Relaxed structures: P63/mmc WS2(0001) on Pnma CuSbS2(001)

8 cells of WS2(0001) on 3 of CuSbS2(001), with [11-20] along [100]; the film is strained by +3.0% and −4.6% in the plane and +1.2% along its normal. The learned potential PET-MAD placed the film on the substrate, for up to three pairs of terminations. DFT then relaxed up to 6 Å on each side of the interface, with the rest of the substrate held and the rest of the film rigid, and the same atoms of each slab alone.

The interface (24 Cu, 112 S, 24 Sb and 32 W atoms), relaxed in r2SCAN+rVV10:
192
Lattice="0 6.0424 0 -11.3064 0 0 0 0 64.8" pbc="T T F"
Sb -10.359 4.495 6.537
Sb -6.59 4.495 6.537
Sb -2.821 4.495 6.537
S -10.359 0.781 6.916
S -6.591 0.781 6.916
S -2.822 0.781 6.916
Cu -8.473 1.495 7.984
Cu -4.704 1.495 7.984
Cu -0.935 1.495 7.984
S -8.476 3.757 8.114
S -4.707 3.757 8.114
S -0.938 3.757 8.114
S -8.484 0.765 10.15
S -4.715 0.765 10.15
S -0.946 0.765 10.15
Cu -8.481 4.528 10.249
Cu -4.712 4.528 10.249
Cu -0.943 4.528 10.249
S -10.364 3.774 11.307
S -6.595 3.774 11.307
S -2.827 3.774 11.307
Sb -10.364 1.37 11.792
Sb -6.595 1.37 11.792
Sb -2.827 1.37 11.792
Sb -8.48 4.672 13.625
Sb -4.711 4.672 13.625
Sb -0.942 4.672 13.625
S -8.48 2.269 14.109
S -4.711 2.269 14.109
S -0.942 2.269 14.109
Cu -10.364 1.515 15.192
Cu -6.595 1.515 15.192
Cu -2.827 1.515 15.192
S -10.364 5.284 15.279
S -6.595 5.284 15.279
S -2.827 5.284 15.279
S -10.364 2.263 17.345
S -6.595 2.263 17.345
S -2.827 2.263 17.345
Cu -10.364 4.536 17.431
Cu -6.595 4.536 17.431
Cu -2.827 4.536 17.431
S -8.48 5.29 18.515
S -4.711 5.29 18.515
S -0.942 5.29 18.515
Sb -8.48 1.651 18.999
Sb -4.711 1.651 18.999
Sb -0.942 1.651 18.999
Sb -10.364 4.391 20.832
Sb -6.595 4.391 20.832
Sb -2.827 4.391 20.832
S -10.364 0.752 21.317
S -6.595 0.752 21.317
S -2.827 0.752 21.317
Cu -8.48 1.506 22.4
Cu -4.711 1.506 22.4
Cu -0.942 1.506 22.4
S -8.48 3.78 22.486
S -4.711 3.78 22.486
S -0.942 3.78 22.486
S -8.48 0.758 24.553
S -4.711 0.758 24.553
S -0.942 0.758 24.553
Cu -8.48 4.527 24.639
Cu -4.711 4.527 24.639
Cu -0.942 4.527 24.639
S -10.364 3.774 25.723
S -6.595 3.774 25.723
S -2.827 3.774 25.723
Sb -10.364 1.37 26.207
Sb -6.595 1.37 26.207
Sb -2.827 1.37 26.207
Sb -8.48 4.672 28.04
Sb -4.711 4.672 28.04
Sb -0.942 4.672 28.04
S -8.48 2.269 28.524
S -4.711 2.269 28.524
S -0.942 2.269 28.524
Cu -10.366 1.514 29.616
Cu -6.593 1.515 29.619
Cu -2.827 1.503 29.588
S -10.37 5.282 29.687
S -6.59 5.281 29.687
S -2.826 5.28 29.69
S -10.375 2.321 31.726
S -6.589 2.314 31.734
S -2.834 2.345 31.678
Cu -10.402 4.577 31.855
Cu -6.564 4.572 31.853
Cu -2.827 4.603 31.877
S -8.481 5.227 32.87
S -4.71 5.287 32.951
S -0.949 5.301 32.953
Sb -8.485 1.514 33.269
Sb -4.678 1.599 33.273
Sb -0.98 1.615 33.267
S -5.737 1.282 36.496
S -0.029 1.282 36.495
S -8.54 2.815 36.519
S -2.882 2.802 36.459
S -5.728 4.306 36.479
S -0.043 4.306 36.474
S -8.54 5.824 36.51
S -2.883 5.822 36.455
W -3.848 1.288 38.033
W -1.018 2.798 38.042
W -3.85 4.312 38.032
W -1.022 5.815 38.042
W -9.493 1.293 38.082
W -6.675 2.802 38.072
W -9.507 4.317 38.081
W -6.678 5.814 38.071
S -5.698 1.286 39.629
S -0.07 1.286 39.625
S -2.887 2.8 39.604
S -5.694 4.308 39.631
S -0.076 4.308 39.628
S -2.887 5.821 39.605
S -8.535 2.807 39.653
S -8.535 5.823 39.653
S -9.54 1.288 42.748
S -3.887 1.288 42.748
S -6.713 2.798 42.748
S -1.06 2.798 42.748
S -9.54 4.309 42.748
S -3.887 4.309 42.748
S -6.713 5.819 42.748
S -1.06 5.819 42.748
W -5.753 1.288 44.319
W -0.1 1.288 44.319
W -8.58 2.799 44.319
W -2.927 2.799 44.319
W -5.753 4.31 44.319
W -0.1 4.31 44.319
W -8.58 5.82 44.319
W -2.927 5.82 44.319
S -9.539 1.288 45.891
S -3.886 1.288 45.891
S -6.713 2.799 45.891
S -1.06 2.799 45.891
S -9.539 4.309 45.891
S -3.886 4.309 45.891
S -6.713 5.82 45.891
S -1.06 5.82 45.891
S -5.754 1.286 49.031
S -0.101 1.286 49.031
S -8.581 2.796 49.031
S -2.927 2.796 49.031
S -5.754 4.307 49.031
S -0.101 4.307 49.031
S -8.581 5.817 49.031
S -2.927 5.817 49.031
W -9.541 1.285 50.602
W -3.888 1.285 50.602
W -6.714 2.796 50.602
W -1.061 2.796 50.602
W -9.541 4.306 50.602
W -3.888 4.306 50.602
W -6.714 5.817 50.602
W -1.061 5.817 50.602
S -5.755 1.285 52.173
S -0.102 1.285 52.173
S -8.582 2.796 52.173
S -2.929 2.796 52.173
S -5.755 4.306 52.173
S -0.102 4.306 52.173
S -8.582 5.817 52.173
S -2.929 5.817 52.173
S -9.556 1.278 55.239
S -3.903 1.278 55.239
S -6.729 2.788 55.239
S -1.076 2.788 55.239
S -9.556 4.299 55.239
S -3.903 4.299 55.239
S -6.729 5.809 55.239
S -1.076 5.809 55.239
W -5.768 1.277 56.81
W -0.115 1.277 56.81
W -8.595 2.788 56.81
W -2.942 2.788 56.81
W -5.768 4.299 56.81
W -0.115 4.299 56.81
W -8.595 5.809 56.81
W -2.942 5.809 56.81
S -9.55 1.277 58.381
S -3.897 1.277 58.381
S -6.724 2.788 58.381
S -1.071 2.788 58.381
S -9.55 4.298 58.381
S -3.897 4.298 58.381
S -6.724 5.809 58.381
S -1.071 5.809 58.381

The strained slab of P63/mmc WS2(0001) alone (64 S and 32 W atoms), relaxed in r2SCAN+rVV10:
96
Lattice="0 6.0424 0 -11.3064 0 0 0 0 35.84" pbc="T T F"
S -5.712 1.295 6.98
S -0.059 1.296 6.98
S -8.538 2.806 6.98
S -2.885 2.806 6.98
S -5.712 4.317 6.98
S -0.059 4.317 6.98
S -8.538 5.827 6.98
S -2.885 5.828 6.98
W -9.502 1.296 8.55
W -3.849 1.296 8.551
W -6.676 2.806 8.55
W -1.022 2.806 8.551
W -9.502 4.317 8.551
W -3.849 4.317 8.55
W -6.676 5.827 8.551
W -1.022 5.827 8.551
S -5.712 1.296 10.121
S -0.059 1.296 10.121
S -8.539 2.806 10.121
S -2.886 2.806 10.121
S -5.712 4.316 10.121
S -0.059 4.317 10.121
S -8.539 5.827 10.121
S -2.886 5.827 10.121
S -9.517 1.292 13.206
S -3.864 1.292 13.206
S -6.691 2.803 13.206
S -1.037 2.803 13.206
S -9.517 4.314 13.206
S -3.864 4.314 13.206
S -6.691 5.824 13.206
S -1.037 5.824 13.206
W -5.731 1.293 14.777
W -0.077 1.293 14.777
W -8.557 2.804 14.777
W -2.904 2.804 14.777
W -5.731 4.314 14.777
W -0.077 4.314 14.777
W -8.557 5.825 14.777
W -2.904 5.825 14.777
S -9.517 1.293 16.349
S -3.864 1.293 16.349
S -6.69 2.804 16.349
S -1.037 2.804 16.349
S -9.517 4.314 16.349
S -3.864 4.314 16.349
S -6.69 5.825 16.349
S -1.037 5.825 16.349
S -5.731 1.29 19.489
S -0.078 1.29 19.489
S -8.558 2.801 19.489
S -2.905 2.801 19.489
S -5.731 4.311 19.489
S -0.078 4.311 19.489
S -8.558 5.822 19.489
S -2.905 5.822 19.489
W -9.518 1.29 21.059
W -3.865 1.29 21.059
W -6.691 2.8 21.059
W -1.038 2.8 21.059
W -9.518 4.311 21.059
W -3.865 4.311 21.059
W -6.691 5.822 21.059
W -1.038 5.822 21.059
S -5.733 1.29 22.63
S -0.079 1.29 22.63
S -8.559 2.8 22.63
S -2.906 2.8 22.63
S -5.733 4.311 22.63
S -0.079 4.311 22.63
S -8.559 5.822 22.63
S -2.906 5.822 22.63
S -9.533 1.282 25.696
S -3.88 1.282 25.696
S -6.707 2.793 25.696
S -1.053 2.793 25.696
S -9.533 4.303 25.696
S -3.88 4.303 25.696
S -6.707 5.814 25.696
S -1.053 5.814 25.696
W -5.746 1.282 27.267
W -0.092 1.282 27.267
W -8.572 2.793 27.267
W -2.919 2.793 27.267
W -5.746 4.303 27.267
W -0.092 4.303 27.267
W -8.572 5.814 27.267
W -2.919 5.814 27.267
S -9.528 1.282 28.839
S -3.875 1.282 28.839
S -6.701 2.792 28.839
S -1.048 2.792 28.839
S -9.528 4.303 28.839
S -3.875 4.303 28.839
S -6.701 5.814 28.839
S -1.048 5.814 28.839

The interface (24 Cu, 112 S, 24 Sb and 32 W atoms), relaxed in r2SCAN+rVV10:
192
Lattice="0 6.0424 0 -11.3064 0 0 0 0 64.8" pbc="T T F"
S -10.365 2.344 6.662
S -6.596 2.344 6.662
S -2.828 2.344 6.662
Cu -10.361 4.447 7.328
Cu -6.593 4.447 7.328
Cu -2.824 4.447 7.328
S -8.477 5.472 7.754
S -4.709 5.472 7.754
S -0.94 5.472 7.754
Sb -8.48 1.808 8.305
Sb -4.711 1.808 8.305
Sb -0.942 1.808 8.305
Sb -10.367 4.441 10.287
Sb -6.598 4.441 10.287
Sb -2.829 4.441 10.287
S -10.364 0.787 10.747
S -6.596 0.787 10.747
S -2.827 0.787 10.747
Cu -8.48 1.506 11.813
Cu -4.711 1.506 11.813
Cu -0.942 1.506 11.813
S -8.48 3.78 11.899
S -4.711 3.78 11.899
S -0.942 3.78 11.899
S -8.48 0.758 13.966
S -4.711 0.758 13.966
S -0.942 0.758 13.966
Cu -8.48 4.527 14.052
Cu -4.711 4.527 14.052
Cu -0.942 4.527 14.052
S -10.364 3.774 15.136
S -6.595 3.774 15.136
S -2.827 3.774 15.136
Sb -10.364 1.37 15.62
Sb -6.595 1.37 15.62
Sb -2.827 1.37 15.62
Sb -8.48 4.672 17.453
Sb -4.711 4.672 17.453
Sb -0.942 4.672 17.453
S -8.48 2.269 17.937
S -4.711 2.269 17.937
S -0.942 2.269 17.937
Cu -10.364 1.515 19.021
Cu -6.595 1.515 19.021
Cu -2.827 1.515 19.021
S -10.364 5.284 19.107
S -6.595 5.284 19.107
S -2.827 5.284 19.107
S -10.364 2.263 21.174
S -6.595 2.263 21.174
S -2.827 2.263 21.174
Cu -10.364 4.536 21.26
Cu -6.595 4.536 21.26
Cu -2.827 4.536 21.26
S -8.48 5.29 22.343
S -4.711 5.29 22.343
S -0.942 5.29 22.343
Sb -8.48 1.651 22.828
Sb -4.711 1.651 22.828
Sb -0.942 1.651 22.828
Sb -10.364 4.391 24.661
Sb -6.595 4.391 24.661
Sb -2.827 4.391 24.661
S -10.364 0.752 25.145
S -6.595 0.752 25.145
S -2.827 0.752 25.145
Cu -8.48 1.506 26.228
Cu -4.711 1.506 26.228
Cu -0.942 1.506 26.228
S -8.48 3.78 26.314
S -4.711 3.78 26.314
S -0.942 3.78 26.314
S -8.48 0.758 28.381
S -4.711 0.758 28.381
S -0.942 0.758 28.381
Cu -8.48 4.527 28.467
Cu -4.711 4.527 28.467
Cu -0.942 4.527 28.467
S -10.366 3.786 29.534
S -6.596 3.783 29.528
S -2.826 3.818 29.536
Sb -10.378 1.397 29.976
Sb -6.584 1.395 29.974
Sb -2.828 1.462 30.125
Sb -8.481 4.769 31.869
Sb -4.722 4.803 31.87
Sb -0.942 4.801 31.883
S -4.544 2.436 32.547
S -1.107 2.432 32.554
S -8.48 2.456 32.625
Cu -6.506 1.503 32.841
Cu -10.452 1.501 32.858
S -2.842 5.481 33.422
S -10.352 5.388 33.468
S -6.607 5.394 33.463
Cu -2.829 1.685 33.917
S -11.281 0.371 36.337
S -5.597 0.37 36.325
S -8.442 1.872 36.306
S -2.79 1.871 36.278
S -11.271 3.39 36.318
S -5.613 3.388 36.306
S -8.44 4.895 36.317
S -2.775 4.881 36.37
W -9.405 0.366 37.885
W -3.748 0.362 37.895
W -6.578 1.878 37.884
W -0.924 1.881 37.896
W -9.404 3.384 37.883
W -3.758 3.38 37.895
W -6.575 4.898 37.882
W -0.922 4.895 37.91
S -11.263 0.372 39.469
S -5.615 0.366 39.458
S -8.44 1.875 39.455
S -2.788 1.874 39.457
S -11.258 3.384 39.469
S -5.621 3.387 39.459
S -8.438 4.896 39.453
S -2.794 4.891 39.478
S -9.438 0.347 42.588
S -3.785 0.347 42.588
S -6.612 1.857 42.588
S -0.959 1.857 42.588
S -9.438 3.368 42.588
S -3.785 3.368 42.588
S -6.612 4.879 42.588
S -0.959 4.879 42.588
W -11.305 0.348 44.159
W -5.652 0.348 44.159
W -8.478 1.858 44.159
W -2.825 1.858 44.159
W -11.305 3.369 44.159
W -5.652 3.369 44.159
W -8.478 4.879 44.159
W -2.825 4.879 44.159
S -9.438 0.347 45.731
S -3.785 0.347 45.731
S -6.611 1.858 45.731
S -0.958 1.858 45.731
S -9.438 3.369 45.731
S -3.785 3.369 45.731
S -6.611 4.879 45.731
S -0.958 4.879 45.731
S -5.653 0.345 48.87
S 0.001 0.345 48.87
S -8.479 1.855 48.87
S -2.826 1.855 48.87
S -5.653 3.366 48.87
S 0.001 3.366 48.87
S -8.479 4.877 48.87
S -2.826 4.877 48.87
W -9.439 0.344 50.441
W -3.786 0.344 50.441
W -6.613 1.855 50.441
W -0.96 1.855 50.441
W -9.439 3.365 50.441
W -3.786 3.365 50.441
W -6.613 4.876 50.441
W -0.96 4.876 50.441
S -5.654 0.344 52.012
S -0.001 0.344 52.012
S -8.48 1.855 52.012
S -2.827 1.855 52.012
S -5.654 3.365 52.012
S -0.001 3.365 52.012
S -8.48 4.876 52.012
S -2.827 4.876 52.012
S -9.454 0.337 55.078
S -3.801 0.337 55.078
S -6.628 1.847 55.078
S -0.975 1.847 55.078
S -9.454 3.358 55.078
S -3.801 3.358 55.078
S -6.628 4.869 55.078
S -0.975 4.869 55.078
W -5.667 0.337 56.649
W -0.013 0.337 56.649
W -8.493 1.847 56.649
W -2.84 1.847 56.649
W -5.667 3.358 56.649
W -0.013 3.358 56.649
W -8.493 4.868 56.649
W -2.84 4.868 56.649
S -9.449 0.336 58.221
S -3.796 0.336 58.221
S -6.622 1.847 58.221
S -0.969 1.847 58.221
S -9.449 3.358 58.221
S -3.796 3.358 58.221
S -6.622 4.868 58.221
S -0.969 4.868 58.221
